Relaxed point defects in CuVO3 (R-3)

Each is one defect in a periodic cell, named by the atoms that it adds and removes. Nearby atoms may have rearranged, and its site needn't be the most stable one. Unless it was free, the lattice is the bulk crystal's, which may come from another functional.

Si in place of one V atom (Cu16O48SiV15, charge -1), loosely relaxed in r2SCAN:
80
Lattice="-4.9287 -8.5367 0 -9.8574 0 0 -4.9287 -2.8456 -9.3726" pbc="T T T"
V -14.784 -8.537 -9.075
V -9.85 -8.534 -9.079
V -12.315 -4.273 -9.078
V -7.395 -4.268 -9.076
O -13.849 -9.837 -8.293
O -8.917 -9.84 -8.298
O -16.379 -8.687 -8.295
O -11.451 -8.699 -8.294
O -14.115 -7.074 -8.303
O -9.19 -7.074 -8.291
O -11.384 -5.571 -8.282
O -6.455 -5.571 -8.292
O -13.915 -4.429 -8.296
O -8.987 -4.426 -8.281
O -11.658 -2.802 -8.298
O -6.727 -2.804 -8.302
Cu -12.308 -7.119 -7.371
Cu -7.39 -7.101 -7.37
Cu -9.859 -2.843 -7.375
Cu -4.925 -2.844 -7.418
Cu -17.262 -9.975 -6.679
Cu -12.312 -9.966 -6.674
Cu -14.793 -5.673 -6.674
Cu -9.861 -5.69 -6.628
O -13.189 -8.387 -5.755
O -8.258 -8.372 -5.786
O -15.715 -7.222 -5.755
O -12.983 -5.737 -5.774
O -8.338 -2.964 -5.782
O -10.514 -10.082 -5.696
O -15.462 -9.995 -5.749
O -10.791 -7.264 -5.747
O -8.03 -5.715 -5.734
O -10.756 -4.088 -5.746
O -5.735 -4.058 -5.699
O -13.336 -2.933 -5.709
V -9.82 -8.569 -4.957
V -14.79 -8.535 -4.97
V -12.374 -4.28 -4.957
V -7.385 -4.215 -4.956
Si -4.932 -2.841 -4.519
V -12.328 -7.131 -4.389
V -7.381 -7.111 -4.389
V -9.871 -2.839 -4.389
O -4.028 -4.072 -3.688
O -6.446 -3.012 -3.68
O -4.31 -1.445 -3.691
O -11.407 -8.409 -3.589
O -6.469 -8.438 -3.608
O -13.931 -7.257 -3.606
O -8.996 -7.311 -3.607
O -6.734 -5.673 -3.594
O -11.685 -5.632 -3.617
O -8.891 -4.134 -3.61
O -11.437 -2.996 -3.584
O -9.181 -1.38 -3.615
Cu -9.856 -5.688 -2.707
Cu -4.915 -5.61 -2.731
Cu -7.338 -1.466 -2.723
Cu -2.536 -1.449 -2.721
Cu -9.861 -8.553 -2
Cu -14.79 -8.54 -2.006
Cu -12.334 -4.26 -2
Cu -7.376 -4.272 -1.999
O -12.986 -8.577 -1.074
O -8.064 -8.576 -1.063
O -10.718 -6.959 -1.08
O -5.79 -6.957 -1.082
O -13.25 -5.8 -1.075
O -8.323 -5.806 -1.083
O -10.523 -4.308 -1.074
O -5.587 -4.31 -1.059
O -8.252 -2.694 -1.077
O -3.33 -2.686 -1.065
O -10.791 -1.538 -1.077
O -5.861 -1.538 -1.062
V -12.319 -7.114 -0.305
V -7.386 -7.109 -0.303
V -9.854 -2.842 -0.303
V -4.925 -2.842 -0.284

Si in place of one V atom (Cu16O48SiV15, charge +1), loosely relaxed in r2SCAN:
80
Lattice="-4.9287 -8.5367 0 -9.8574 0 0 -4.9287 -2.8456 -9.3726" pbc="T T T"
V -14.781 -8.545 -9.073
V -9.842 -8.534 -9.068
V -12.319 -4.279 -9.074
V -7.399 -4.269 -9.075
O -13.845 -9.841 -8.298
O -8.909 -9.847 -8.3
O -16.379 -8.694 -8.31
O -11.445 -8.706 -8.296
O -14.12 -7.075 -8.321
O -9.183 -7.076 -8.293
O -11.387 -5.578 -8.29
O -6.454 -5.57 -8.303
O -13.922 -4.431 -8.307
O -8.99 -4.426 -8.286
O -11.66 -2.81 -8.307
O -6.72 -2.803 -8.32
Cu -12.321 -7.114 -7.38
Cu -7.384 -7.104 -7.373
Cu -9.865 -2.841 -7.371
Cu -4.927 -2.849 -7.413
Cu -17.279 -9.982 -6.698
Cu -12.271 -9.962 -6.698
Cu -14.794 -5.67 -6.694
Cu -9.854 -5.696 -6.648
O -15.476 -9.994 -5.763
O -13.189 -8.382 -5.773
O -8.261 -8.376 -5.794
O -10.789 -7.264 -5.763
O -15.724 -7.22 -5.774
O -12.992 -5.734 -5.788
O -10.756 -4.086 -5.758
O -8.325 -2.945 -5.806
O -10.51 -10.088 -5.684
O -8.027 -5.709 -5.746
O -5.732 -4.059 -5.696
O -13.339 -2.937 -5.69
V -9.819 -8.56 -4.979
V -14.794 -8.534 -5.002
V -12.369 -4.29 -4.975
V -7.388 -4.204 -4.981
Si -4.934 -2.852 -4.496
V -12.333 -7.14 -4.39
V -7.38 -7.107 -4.387
V -9.884 -2.839 -4.386
O -4.034 -4.091 -3.667
O -6.462 -3.021 -3.666
O -4.314 -1.443 -3.679
O -11.412 -8.409 -3.598
O -6.47 -8.436 -3.619
O -13.937 -7.262 -3.62
O -8.999 -7.306 -3.621
O -6.735 -5.672 -3.6
O -11.684 -5.639 -3.638
O -8.902 -4.137 -3.635
O -11.443 -2.995 -3.587
O -9.182 -1.38 -3.634
Cu -9.857 -5.68 -2.704
Cu -4.928 -5.615 -2.712
Cu -7.339 -1.461 -2.727
Cu -2.553 -1.441 -2.719
Cu -9.854 -8.567 -2.024
Cu -14.779 -8.547 -2.036
Cu -12.33 -4.254 -2.026
Cu -7.365 -4.276 -2.032
O -12.984 -8.582 -1.089
O -8.061 -8.568 -1.071
O -10.708 -6.969 -1.094
O -5.776 -6.95 -1.103
O -13.237 -5.798 -1.084
O -8.312 -5.796 -1.096
O -10.531 -4.313 -1.093
O -5.583 -4.312 -1.057
O -8.257 -2.7 -1.087
O -3.331 -2.677 -1.071
O -10.794 -1.535 -1.102
O -5.864 -1.544 -1.075
V -12.313 -7.119 -0.333
V -7.375 -7.103 -0.331
V -9.863 -2.845 -0.335
V -4.926 -2.839 -0.299

Si in place of one V atom (Cu16O48SiV15, atomic moments summing to 1.1 μB), relaxed in r2SCAN:
80
Lattice="-4.9287 -8.5367 0 -9.8574 0 0 -4.9287 -2.8456 -9.3726" pbc="T T T"
V -14.786 -8.541 -9.067
V -9.848 -8.531 -9.067
V -12.321 -4.272 -9.069
V -7.4 -4.266 -9.069
O -13.848 -9.836 -8.288
O -8.916 -9.84 -8.294
O -16.381 -8.688 -8.291
O -11.452 -8.7 -8.289
O -14.118 -7.074 -8.307
O -9.191 -7.071 -8.285
O -11.387 -5.57 -8.28
O -6.456 -5.567 -8.29
O -13.921 -4.428 -8.294
O -8.991 -4.424 -8.277
O -11.662 -2.802 -8.293
O -6.723 -2.8 -8.309
Cu -12.313 -7.116 -7.371
Cu -7.386 -7.102 -7.368
Cu -9.86 -2.84 -7.369
Cu -4.923 -2.844 -7.41
Cu -17.261 -9.986 -6.679
Cu -12.28 -9.966 -6.682
Cu -14.789 -5.678 -6.681
Cu -9.854 -5.698 -6.632
O -13.179 -8.389 -5.757
O -8.251 -8.381 -5.788
O -15.711 -7.226 -5.755
O -12.981 -5.741 -5.775
O -8.318 -2.956 -5.785
O -10.502 -10.095 -5.681
O -15.457 -10 -5.748
O -10.782 -7.273 -5.748
O -8.021 -5.718 -5.736
O -10.745 -4.093 -5.749
O -5.722 -4.067 -5.691
O -13.327 -2.943 -5.692
V -9.807 -8.57 -4.961
V -14.781 -8.539 -4.978
V -12.358 -4.292 -4.964
V -7.375 -4.216 -4.964
Si -4.924 -2.856 -4.499
V -12.32 -7.144 -4.384
V -7.374 -7.113 -4.386
V -9.866 -2.842 -4.383
O -4.024 -4.094 -3.667
O -6.444 -3.023 -3.666
O -4.295 -1.455 -3.679
O -11.397 -8.415 -3.582
O -6.464 -8.443 -3.607
O -13.924 -7.265 -3.605
O -8.988 -7.316 -3.609
O -6.727 -5.676 -3.592
O -11.672 -5.643 -3.623
O -8.888 -4.141 -3.616
O -11.432 -3.005 -3.582
O -9.172 -1.385 -3.615
Cu -9.851 -5.689 -2.698
Cu -4.921 -5.616 -2.713
Cu -7.336 -1.471 -2.715
Cu -2.542 -1.452 -2.708
Cu -9.86 -8.556 -2.004
Cu -14.784 -8.544 -2.011
Cu -12.335 -4.254 -2.015
Cu -7.379 -4.27 -2.007
O -12.988 -8.574 -1.071
O -8.072 -8.569 -1.061
O -10.714 -6.96 -1.078
O -5.783 -6.949 -1.093
O -13.244 -5.791 -1.072
O -8.324 -5.799 -1.087
O -10.535 -4.308 -1.077
O -5.594 -4.31 -1.053
O -8.262 -2.692 -1.075
O -3.337 -2.678 -1.061
O -10.803 -1.538 -1.089
O -5.87 -1.541 -1.066
V -12.319 -7.113 -0.308
V -7.381 -7.104 -0.312
V -9.865 -2.843 -0.31
V -4.933 -2.839 -0.283

One interstitial H atom (Cu14HO42V14, net moment 1 μB), relaxed in r2SCAN with the lattice free:
71
Lattice="4.8436 5.7556 4.6026 7.4786 -1.3924 -4.8595 -2.3391 7.1656 -4.6526" pbc="T T T"
Cu 5.149 5.803 -7.516
Cu 7.505 7.234 -6.858
Cu 5.038 2.949 -6.811
O 6.814 2.897 -5.932
O 4.147 4.503 -5.85
O 6.548 5.651 -5.921
O 4.385 7.188 -5.886
O 6.637 8.809 -5.894
O 1.639 5.648 -5.827
V 7.501 4.345 -5.172
V 2.573 4.357 -5.065
V 5.077 8.608 -5.107
V 7.677 10.19 -4.722
V 7.478 1.497 -4.568
V 5.045 5.773 -4.506
V 0.081 5.757 -4.388
O 8.43 0.21 -3.806
O 5.901 1.365 -3.784
O 8.155 2.961 -3.807
O 8.388 5.64 -3.834
O 5.729 7.239 -3.762
O 8.533 8.776 -3.828
O 8.236 11.616 -3.847
O 3.221 2.94 -3.725
O 5.982 4.479 -3.739
O 3.467 5.631 -3.726
O 0.78 7.237 -3.654
O 3.563 8.769 -3.673
O 5.998 9.948 -3.7
O 1.063 4.476 -3.642
O -1.461 5.621 -3.586
Cu 7.525 7.214 -2.917
H 6.35 9.478 -2.917
Cu 5.019 2.906 -2.821
Cu 2.57 7.174 -2.8
Cu 0.116 2.877 -2.733
Cu 7.393 4.352 -2.157
Cu 4.925 0.059 -2.108
Cu 2.479 4.327 -2.045
Cu 4.76 8.595 -1.872
O 9.171 4.391 -1.289
O 11.44 5.987 -1.319
O 8.904 7.132 -1.293
O 6.699 8.67 -1.264
O 6.48 2.768 -1.184
O 4.287 4.268 -1.191
O 6.519 5.927 -1.221
O 3.952 6.982 -1.164
O 1.599 11.367 -1.193
O 1.789 0.002 -1.12
O 4.064 1.608 -1.149
O 1.526 2.754 -1.123
O 1.59 5.881 -1.095
O 1.818 8.583 -1.133
O 4.069 10.255 -1.1
V 9.86 5.839 -0.536
V 2.484 1.458 -0.364
V 4.967 5.716 -0.417
V 2.448 10.022 -0.335
V 7.399 7.236 0.119
V 4.956 2.883 0.198
V 2.49 7.157 0.254
O 5.623 4.367 0.933
O 8.344 5.95 0.889
O 5.827 7.067 0.903
O 3.372 2.738 0.969
O 3.435 5.87 1.023
O 3.191 8.617 0.975
Cu 2.473 4.287 1.874
Cu 7.363 4.415 1.881
Cu 4.862 5.822 2.589

One interstitial H atom (Cu16HO48V16, charge +1), loosely relaxed in r2SCAN:
81
Lattice="-4.9287 -8.5367 0 -9.8574 0 0 -4.9287 -2.8456 -9.3726" pbc="T T T"
V -14.736 -8.49 -9.078
V -9.796 -8.536 -9.054
V -12.247 -4.275 -9.063
V -7.305 -4.258 -9.076
O -13.73 -9.757 -8.303
O -8.852 -9.841 -8.27
O -16.316 -8.685 -8.282
O -11.387 -8.68 -8.295
O -9.125 -7.072 -8.301
O -14.058 -7.043 -8.293
O -11.338 -5.59 -8.289
O -6.389 -5.569 -8.283
O -8.92 -4.464 -8.313
O -13.858 -4.415 -8.305
O -6.663 -2.803 -8.299
O -11.56 -2.846 -8.217
Cu -9.628 -2.794 -7.597
Cu -12.289 -7.123 -7.362
Cu -7.352 -7.118 -7.369
Cu -4.895 -2.86 -7.371
Cu -17.292 -9.947 -6.659
Cu -12.348 -9.933 -6.659
Cu -14.837 -5.674 -6.677
Cu -9.86 -5.733 -6.72
H -11.195 -3.661 -6.592
O -15.775 -7.228 -5.759
O -10.851 -7.229 -5.766
O -8.108 -5.737 -5.765
O -10.851 -4.137 -5.795
O -5.866 -4.094 -5.753
O -8.41 -2.962 -5.789
O -15.514 -9.997 -5.747
O -10.583 -9.994 -5.732
O -13.243 -8.376 -5.723
O -8.311 -8.376 -5.745
O -13.1 -5.736 -5.72
O -13.317 -2.971 -5.741
V -14.86 -8.537 -4.973
V -9.905 -8.504 -4.971
V -7.473 -4.267 -5.001
V -12.569 -4.31 -4.819
V -12.395 -7.143 -4.362
V -7.443 -7.108 -4.377
V -9.919 -2.822 -4.387
V -5.038 -2.789 -4.394
O -9.006 -4.157 -3.654
O -11.44 -8.421 -3.594
O -6.51 -8.414 -3.606
O -13.971 -7.273 -3.56
O -9.048 -7.272 -3.595
O -11.71 -5.647 -3.611
O -6.791 -5.636 -3.619
O -4.109 -4.174 -3.586
O -11.513 -3.006 -3.602
O -6.607 -2.988 -3.588
O -9.255 -1.385 -3.597
O -4.315 -1.382 -3.598
Cu -9.883 -5.674 -2.688
Cu -7.433 -1.395 -2.672
Cu -2.493 -1.404 -2.684
Cu -4.981 -5.69 -2.649
Cu -14.736 -8.54 -1.965
Cu -9.825 -8.538 -1.981
Cu -7.347 -4.265 -2.008
Cu -12.246 -4.282 -1.946
O -8.003 -8.559 -1.054
O -10.659 -6.954 -1.057
O -5.724 -6.94 -1.083
O -13.167 -5.806 -1.056
O -8.259 -5.783 -1.099
O -10.445 -4.304 -1.057
O -5.526 -4.317 -1.06
O -8.198 -2.675 -1.093
O -3.27 -2.686 -1.109
O -10.734 -1.524 -1.066
O -5.797 -1.533 -1.056
O -12.912 -8.57 -1.027
V -12.254 -7.096 -0.271
V -7.335 -7.077 -0.316
V -9.779 -2.82 -0.292
V -4.848 -2.843 -0.315

One interstitial H atom (Cu16HO48V16, charge -1), loosely relaxed in r2SCAN:
81
Lattice="-4.9287 -8.5367 0 -9.8574 0 0 -4.9287 -2.8456 -9.3726" pbc="T T T"
V -7.516 -4.312 -9.18
V -14.784 -8.473 -9.095
V -9.864 -8.484 -9.11
V -12.357 -4.234 -9.065
O -11.459 -8.581 -8.36
O -6.521 -5.539 -8.353
O -6.792 -2.698 -8.362
O -13.898 -9.802 -8.329
O -8.981 -9.786 -8.31
O -16.411 -8.65 -8.336
O -14.151 -7.026 -8.283
O -9.193 -7.008 -8.332
O -11.433 -5.521 -8.279
O -13.967 -4.387 -8.289
O -11.724 -2.74 -8.275
O -9.027 -4.309 -8.114
Cu -12.329 -7.081 -7.386
Cu -7.381 -7.095 -7.39
Cu -4.999 -2.816 -7.439
Cu -9.908 -2.748 -7.327
Cu -17.293 -10.004 -6.699
Cu -12.339 -10.034 -6.732
Cu -14.782 -5.721 -6.685
Cu -9.857 -5.743 -6.649
O -15.451 -10.058 -5.774
O -10.52 -10.052 -5.795
O -13.16 -8.46 -5.822
O -8.239 -8.435 -5.785
O -15.692 -7.278 -5.777
O -10.772 -7.272 -5.768
O -8.037 -5.791 -5.777
O -10.728 -4.178 -5.753
O -5.786 -4.155 -5.784
O -12.974 -5.789 -5.743
O -13.248 -3.021 -5.742
O -8.324 -3.007 -5.732
V -14.746 -8.592 -5.022
V -9.838 -8.606 -5.004
V -12.304 -4.313 -4.967
V -7.377 -4.328 -4.991
V -12.264 -7.174 -4.424
V -7.381 -7.177 -4.415
V -9.833 -2.904 -4.389
V -4.931 -2.897 -4.413
O -13.873 -7.398 -3.656
O -4.245 -1.431 -3.655
O -11.354 -8.489 -3.62
O -6.44 -8.469 -3.629
O -8.981 -7.319 -3.64
O -11.643 -5.714 -3.611
O -6.725 -5.698 -3.642
O -8.907 -4.208 -3.597
O -4.041 -4.215 -3.567
O -11.449 -3.069 -3.615
O -6.52 -3.035 -3.623
O -9.169 -1.441 -3.641
Cu -4.938 -5.912 -2.827
Cu -9.844 -5.729 -2.687
Cu -7.39 -1.459 -2.683
Cu -2.451 -1.445 -2.732
Cu -14.779 -8.501 -2.003
Cu -9.868 -8.501 -2.047
Cu -12.303 -4.272 -2.004
Cu -7.458 -4.251 -1.988
H -4.99 -4.058 -1.906
O -3.303 -2.663 -1.154
O -13.012 -8.536 -1.059
O -8.091 -8.547 -1.115
O -10.751 -6.924 -1.109
O -5.812 -6.869 -1.117
O -13.285 -5.779 -1.111
O -8.366 -5.78 -1.071
O -10.523 -4.256 -1.078
O -5.579 -4.147 -1.124
O -8.261 -2.637 -1.064
O -10.771 -1.482 -1.121
O -5.837 -1.421 -1.007
V -12.323 -7.067 -0.311
V -7.392 -7.13 -0.29
V -9.89 -2.765 -0.307
V -4.821 -2.564 -0.097
